Relaxed crystal structures

FeO (Ama2), relaxed in r2SCAN+U:
{"group": "Ama2", "cell": {"a": 5.309, "b": 5.212, "c": 2.92}, "sites": [["Fe", "4b", 0.25, 0.179, 0], ["O", "4a", 0, 0, 0.4772]]}

FeO (P-62m), relaxed in r2SCAN+U:
{"group": "P-62m", "cell": {"a": 5.16, "c": 5.315}, "sites": [["Fe", "6i", 0.3434, 0, 0.2506], ["O", "1a", 0, 0, 0], ["O", "2c", "1/3", "2/3", 0], ["O", "3g", 0.6541, 0, 0.5]]}

FeO (P321), relaxed in r2SCAN+U:
{"group": "P321", "cell": {"a": 5.136, "c": 5.331}, "sites": [["Fe", "6g", 0.3213, 0.9838, 0.2509], ["O", "1a", 0, 0, 0], ["O", "2d", "1/3", "2/3", -0.0362], ["O", "3f", 0.6725, 0, 0.5]]}

FeO (Cmcm), relaxed in r2SCAN+U:
{"group": "Cmcm", "cell": {"a": 3.012, "b": 5.155, "c": 5.274}, "sites": [["Fe", "4a", 0, 0, 0], ["O", "4c", 0, 0.3504, 0.25]]}
